Relaxed structures: P-4m2 Si3Ge(112) [diamond structure (110)] on C2/m SrBi2O4(100)

2 cells of Si3Ge(112) on 3 of SrBi2O4(100), with [11-1] along [011]; the film is strained by −3.0% and −4.6% in the plane and +2.5% along its normal. The learned potential PET-MAD placed the film on the substrate, for up to three pairs of terminations. DFT then relaxed up to 6 Å on each side of the interface, with the rest of the substrate held and the rest of the film rigid, and the same atoms of each slab alone.

The interface (Bi24Ge24H8O48Si72Sr12), relaxed in r2SCAN+rVV10:
188
Lattice="4.3374 6.0357 0 -8.6748 6.0357 0 0 0 56" pbc="T T F"
Bi -2.168 3.102 6.859
Bi 2.169 3.102 6.859
Bi -2.168 9.137 6.859
O -4.334 3.734 7.157
O 0.003 3.734 7.157
O -6.504 5.21 7.204
O -2.167 5.21 7.204
O 2.171 5.21 7.204
O -4.334 9.77 7.157
Bi -4.338 5.894 7.285
Bi -0.001 5.894 7.285
Bi -4.338 11.93 7.285
O -2.166 2.382 8.754
O -6.504 8.418 8.754
O -2.166 8.418 8.754
O -4.337 5.843 9.298
O 0.001 5.843 9.298
O -4.337 11.879 9.298
Sr -4.336 3.428 9.918
Sr 0.001 3.428 9.918
Sr -4.336 9.464 9.918
Sr -6.505 6.593 10.44
Sr -2.167 6.593 10.44
Sr 2.17 6.593 10.44
O -2.169 4.189 11.068
O 2.169 4.189 11.068
O -2.169 10.224 11.068
O 0 1.597 11.608
O -4.337 7.633 11.608
O 0 7.633 11.608
Bi -2.169 4.112 13.082
Bi 2.169 4.112 13.082
Bi -2.169 10.148 13.082
O -4.337 4.797 13.229
O 0 4.797 13.229
O -6.506 6.28 13.235
O -2.169 6.28 13.235
O 2.169 6.28 13.235
O -4.337 10.832 13.229
Bi 0 0.891 13.522
Bi -4.337 6.927 13.522
Bi 0 6.927 13.522
Bi -4.337 3.786 16.41
Bi 0 3.786 16.41
Bi -4.337 9.822 16.41
O -2.169 4.433 16.697
O 2.169 4.433 16.697
O -4.337 5.916 16.703
O 0 5.916 16.703
O -2.169 10.468 16.697
O -4.337 11.951 16.703
Bi -6.506 6.6 16.85
Bi -2.169 6.6 16.85
Bi 2.169 6.6 16.85
O -4.337 3.08 18.325
O 0 3.08 18.325
O -4.337 9.115 18.325
O 2.172 6.527 18.866
O -6.53 6.558 18.863
O -2.155 6.555 18.864
Sr 2.154 4.058 19.422
Sr -2.181 10.165 19.449
Sr -2.144 4.158 19.505
Sr -4.339 7.293 20.016
Sr 0.038 7.29 20.034
Sr -0.05 1.233 20.056
O -4.38 4.882 20.533
O 0.143 4.855 20.626
O -4.423 10.83 20.619
O -6.556 8.312 21.238
O -2.185 8.421 21.207
O -2.179 2.459 21.323
O -2.163 5.505 22.307
Bi -4.305 4.737 22.53
Bi -0.153 4.74 22.629
O -6.541 5.361 22.578
Bi -4.233 10.718 22.618
O -0.191 0.737 22.67
O 0.099 6.875 22.658
O -4.363 6.906 22.763
Bi -2.146 7.535 23.036
Bi -6.542 7.471 23.084
Bi -2.205 1.664 23.277
O 1.98 5.453 24.211
Ge -1.841 5.388 25.632
Si -0.051 2.246 25.717
Si 2.518 5.084 25.697
Si 0.209 8.497 25.794
Si -8.55 6.077 26.33
Ge 2.07 2.943 26.418
Si -3.856 4.592 26.54
Si -1.675 7.503 26.688
Si -0.875 5.273 27.934
Si 1.427 5.769 27.852
Si 1.281 8.132 27.895
Ge -0.785 2.832 27.978
Si -3.09 11.047 28.045
Ge -5.199 5.733 28.092
Si -5.264 8.076 28.129
Si -3.06 8.734 28.088
Si 2.325 5.063 29.948
Si 0.18 2.064 30.027
Si -1.927 5.765 30.006
Ge 0.257 8.738 29.993
Si -4.122 5.042 30.091
Si -1.994 8.058 30.061
Si -6.306 8.804 30.079
Ge -4.115 11.793 30.059
Si -0.855 2.755 32.022
Si -0.917 5.045 32.01
Si -5.193 5.773 32.022
Ge 1.308 5.757 32.036
Si -5.254 8.062 32.01
Si 1.293 8.079 32.048
Ge -3.03 8.775 32.036
Si -3.045 11.097 32.048
Si 0.173 2.034 33.997
Si -4.164 5.051 33.997
Si 2.382 5.069 34.035
Ge -1.94 5.764 34.024
Si -1.955 8.087 34.035
Ge -6.278 8.782 34.024
Si 0.234 8.798 34.01
Si -4.103 11.815 34.01
Ge -0.851 2.753 36.011
Si -0.866 5.076 36.023
Ge -5.188 5.771 36.011
Si 1.323 5.787 35.997
Si -5.203 8.094 36.023
Si 1.262 8.076 35.985
Si -3.014 8.805 35.997
Si -3.075 11.094 35.985
Si 0.224 2.065 38.011
Si -4.114 5.083 38.011
Si 2.352 5.066 37.973
Si -1.925 5.794 37.985
Si -1.986 8.084 37.973
Si -6.262 8.812 37.985
Ge 0.239 8.796 37.999
Ge -4.099 11.814 37.999
Si -0.835 2.783 39.973
Si -0.896 5.073 39.96
Si -5.173 5.801 39.973
Ge 1.328 5.785 39.987
Si -5.234 8.091 39.96
Si 1.313 8.108 39.998
Ge -3.009 8.803 39.987
Si -3.024 11.126 39.998
Si 0.193 2.062 41.948
Si -4.144 5.08 41.948
Si 2.402 5.097 41.986
Ge -1.92 5.792 41.975
Si -1.935 8.115 41.986
Ge -6.257 8.81 41.975
Si 0.254 8.826 41.96
Si -4.083 11.844 41.96
Si 1.34 5.798 43.942
Si 1.275 8.086 43.925
Si -2.998 8.816 43.942
Si -3.062 11.104 43.925
Ge -0.842 2.776 43.954
Si -0.85 5.1 43.971
Ge -5.18 5.794 43.954
Si -5.188 8.117 43.971
Si 0.23 2.078 45.945
Si -4.108 5.096 45.945
Si 2.357 5.073 45.916
Si -1.916 5.799 45.92
Si -1.98 8.091 45.916
Si -6.254 8.817 45.92
Ge 0.255 8.801 45.94
Ge -4.083 11.819 45.94
Si -0.825 2.787 47.898
Si -0.907 5.079 47.896
Si -5.162 5.805 47.898
Ge 1.318 5.78 47.922
Si -5.245 8.097 47.896
Si 1.333 8.102 47.93
Ge -3.02 8.798 47.922
Si -3.005 11.12 47.93
H -0.068 2.269 49.076
H -3.767 2.624 49.086
H 2.085 5.183 49.11
H -4.405 5.287 49.076
H -8.105 5.642 49.086
H -1.661 5.619 49.066
H -2.252 8.201 49.11
H -5.999 8.637 49.066

The strained slab of P-4m2 Si3Ge(112) [diamond structure (110)] alone (Ge24H8Si72), relaxed in r2SCAN+rVV10:
104
Lattice="4.3374 6.0357 0 -8.6748 6.0357 0 0 0 38.4" pbc="T T F"
Ge -1.653 5.631 7.442
Ge -6.137 8.393 7.437
Si 0.377 8.68 7.644
Si -4.083 11.452 7.615
Si 0.462 1.55 8.325
Si -3.702 4.841 8.339
Si 2.561 4.527 8.373
Si -1.644 7.825 8.361
Si -1.023 5.047 9.799
Si 1.198 7.974 9.759
Si -5.285 8.22 9.808
Si -3.078 11.132 9.762
Ge -0.91 2.687 9.87
Si 1.217 5.664 9.899
Ge -5.186 5.845 9.866
Si -3.051 8.824 9.91
Si -1.993 5.744 11.836
Ge 0.208 8.742 11.82
Si -6.324 8.782 11.847
Ge -4.127 11.778 11.83
Si 0.155 2.039 11.902
Si 2.303 5.035 11.878
Si -4.189 5.053 11.895
Si -2.03 8.044 11.874
Si -0.91 2.745 13.848
Si -0.971 5.035 13.836
Si -5.248 5.763 13.848
Si -5.309 8.053 13.836
Ge 1.253 5.747 13.863
Si 1.238 8.07 13.874
Ge -3.084 8.765 13.863
Si -3.1 11.088 13.874
Si 0.118 2.024 15.824
Si -4.219 5.042 15.824
Si 0.179 8.788 15.836
Si -4.158 11.806 15.836
Si 2.327 5.059 15.862
Ge -1.995 5.755 15.85
Si -2.01 8.077 15.862
Ge -6.332 8.772 15.85
Ge -0.905 2.744 17.838
Si -0.921 5.066 17.85
Ge -5.243 5.762 17.838
Si 1.269 5.777 17.824
Si -5.258 8.084 17.85
Si 1.208 8.067 17.811
Si -3.069 8.795 17.824
Si -3.13 11.085 17.811
Si 0.169 2.056 19.837
Si -4.169 5.074 19.837
Si 2.297 5.056 19.799
Si -1.979 5.785 19.811
Si -2.04 8.074 19.799
Si -6.317 8.802 19.811
Ge 0.184 8.787 19.826
Ge -4.153 11.804 19.826
Si -0.89 2.774 21.799
Si -0.951 5.063 21.787
Si -5.227 5.792 21.799
Ge 1.273 5.776 21.813
Si -5.288 8.081 21.787
Si 1.258 8.098 21.825
Ge -3.064 8.793 21.813
Si -3.079 11.116 21.825
Si 0.139 2.053 23.774
Si -4.199 5.071 23.774
Si 2.348 5.088 23.813
Ge -1.975 5.783 23.801
Si -1.99 8.105 23.813
Ge -6.312 8.801 23.801
Si 0.2 8.816 23.787
Si -4.138 11.834 23.787
Ge -0.897 2.767 25.78
Si -0.905 5.09 25.797
Ge -5.235 5.785 25.78
Si 1.285 5.789 25.769
Si -5.242 8.108 25.797
Si 1.22 8.076 25.751
Si -3.053 8.807 25.769
Si -3.117 11.094 25.751
Si 2.302 5.064 27.742
Si -1.971 5.79 27.747
Si -2.035 8.082 27.742
Si -6.309 8.807 27.747
Si 0.175 2.069 27.771
Si -4.163 5.087 27.771
Ge 0.2 8.792 27.767
Ge -4.138 11.809 27.767
Si -0.879 2.778 29.724
Si -0.962 5.069 29.722
Si -5.217 5.795 29.724
Ge 1.263 5.771 29.749
Si -5.3 8.087 29.722
Ge -3.075 8.789 29.749
Si 1.278 8.093 29.757
Si -3.06 11.111 29.757
H -0.122 2.26 30.903
H 2.03 5.173 30.936
H -4.46 5.277 30.903
H -1.716 5.609 30.893
H -2.307 8.191 30.936
H -6.053 8.627 30.893
H 0.515 8.651 30.913
H -3.822 11.668 30.913
